Relaxed structures: ZnS0.5Te0.5/In0.1875Al0.8125P on GaAs0.71P0.29(110)

Each layer is strained to the substrate's lattice, and an alloy is one quasirandom cell.

Bulk In0.1875Al0.8125P, strained in its (110) plane (In0.1875Al0.8125P), relaxed in r2SCAN+rVV10:
{"group": "Pmm2", "cell": {"a": 7.791, "b": 7.903, "c": 11.176}, "sites": [["Al", "1b", 0, 0.5, 0.9989], ["Al", "1c", 0.5, 0, 0.0001], ["Al", "1c", 0.5, 0, 0.5006], ["Al", "1d", 0.5, 0.5, 0.4998], ["Al", "1d", 0.5, 0.5, 0.9997], ["Al", "4i", 0.2557, 0.2518, 0.7518], ["Al", "4i", 0.2562, 0.252, 0.2473], ["In", "1a", 0, 0, 0.4993], ["In", "1a", 0, 0, 0.9991], ["In", "1b", 0, 0.5, 0.4993], ["P", "2e", 0.2621, 0, 0.6333], ["P", "2e", 0.2639, 0, 0.131], ["P", "2f", 0.2516, 0.5, 0.1232], ["P", "2f", 0.2637, 0.5, 0.6313], ["P", "2g", 0, 0.2501, 0.3595], ["P", "2g", 0, 0.2624, 0.868], ["P", "2h", 0.5, 0.2498, 0.8795], ["P", "2h", 0.5, 0.2513, 0.3776]]}

A superlattice of the two layers (26 Al, 6 In, 32 P, 16 S, 16 Te and 32 Zn atoms), relaxed in r2SCAN:
128
Lattice="7.9026 0 0 0 11.176 0 0 0 32.1033" pbc="T T T"
Zn 3.792 0.068 0.781
Zn 0.006 5.506 0.778
Zn 3.951 5.471 0.772
S 1.957 4.121 0.918
S 5.95 4.121 0.876
S 1.944 9.784 0.884
Zn 0.15 0.204 0.986
Te 5.953 9.804 1.002
Zn 6.075 2.793 2.832
Zn 1.974 8.526 2.847
Te 3.907 1.412 3.027
S 0.062 1.459 3.005
Zn 1.848 2.954 3.04
Te 3.886 6.806 2.993
Te 0.058 6.812 3.056
Zn 5.916 8.335 3.118
Zn 0.021 0.353 5.109
Te 5.968 4.036 5.139
Zn 3.755 5.365 5.125
Te 1.927 9.8 5.136
S 1.896 4.015 5.184
Te 5.973 9.839 5.199
Zn 0.159 5.552 5.335
Zn 3.927 0.202 5.352
S 0.047 1.423 7.234
Zn 1.947 2.782 7.215
Te 3.914 6.857 7.213
Zn 6.12 8.205 7.204
S 3.895 1.463 7.287
Zn 5.944 2.624 7.329
S 0.072 6.835 7.272
Zn 1.817 8.38 7.339
Zn 3.78 0.005 9.106
Zn 0.007 5.4 9.126
Zn 0.129 0.166 9.235
S 5.983 4.048 9.178
S 1.924 4.051 9.206
Zn 3.954 5.226 9.213
S 1.904 9.827 9.17
Te 5.958 9.795 9.24
Zn 6.082 2.793 11.134
Zn 1.966 8.534 11.098
S 0.061 1.461 11.215
Te 3.909 1.418 11.312
Zn 1.837 2.953 11.321
Te 0.047 6.82 11.316
Te 3.885 6.811 11.258
Zn 5.912 8.361 11.385
Zn 0.013 0.336 13.283
Te 5.961 4.014 13.445
Zn 3.756 5.341 13.378
Te 1.918 9.794 13.382
S 1.888 4.003 13.474
Te 5.987 9.829 13.487
Zn 3.934 0.154 13.616
Zn 0.139 5.556 13.616
S 0.026 1.403 15.399
Te 3.943 6.949 15.378
Zn 1.96 2.754 15.522
S 0.035 6.962 15.494
S 3.923 1.338 15.632
Zn 1.847 8.445 15.636
Zn 5.932 2.637 15.667
Zn 6.09 8.402 15.662
P 1.957 3.976 17.505
P 2.062 9.75 17.542
P 5.841 9.751 17.539
Al 3.943 11.161 17.539
In 0.006 0.003 17.558
P 5.953 3.976 17.558
In 0.007 5.525 17.598
In 3.952 5.447 17.691
P 3.955 1.404 19.479
Al 1.988 2.781 19.523
Al 1.99 8.449 19.52
Al 5.915 8.457 19.52
P 0.002 1.492 19.598
Al 5.919 2.785 19.562
P -0.001 7.122 19.552
P 3.955 7.098 19.596
Al 0.004 0.018 21.434
Al 3.952 0.025 21.417
P 1.989 4.257 21.414
P 5.917 4.261 21.442
Al 0.003 5.631 21.416
Al 3.952 5.63 21.442
P 1.98 9.853 21.439
P 5.928 9.857 21.436
P 3.952 1.415 23.343
P 0.003 1.496 23.267
Al 1.992 2.8 23.315
Al 5.914 2.797 23.331
P 0.004 7.107 23.271
P 3.952 7.083 23.287
Al 1.993 8.432 23.342
Al 5.915 8.428 23.329
In 0.003 0.031 25.338
Al 3.953 0.022 25.298
P 1.975 4.041 25.32
P 5.932 4.043 25.331
In 0.003 5.611 25.316
In 3.953 5.603 25.339
P 2.075 9.739 25.326
P 5.832 9.742 25.303
P 3.956 1.395 27.256
Al 1.994 2.777 27.312
Al 5.914 2.786 27.324
P 0 7.127 27.346
Al 1.994 8.445 27.319
Al 5.915 8.454 27.29
P 0.001 1.48 27.417
P 3.957 7.099 27.377
Al 3.951 0.044 29.21
P 1.985 4.265 29.18
P 5.924 4.265 29.203
Al 0.013 5.627 29.181
Al 3.945 5.63 29.217
P 1.98 9.855 29.246
P 5.93 9.855 29.209
Al 0.007 0.038 29.289
Al 5.938 8.274 30.983
P 3.935 1.509 31.069
Al 1.971 2.834 31.08
Al 5.939 2.798 31.087
P 0.026 6.999 31.097
P 3.932 7.011 31.121
Al 1.97 8.376 31.108
P 0.025 1.498 31.157
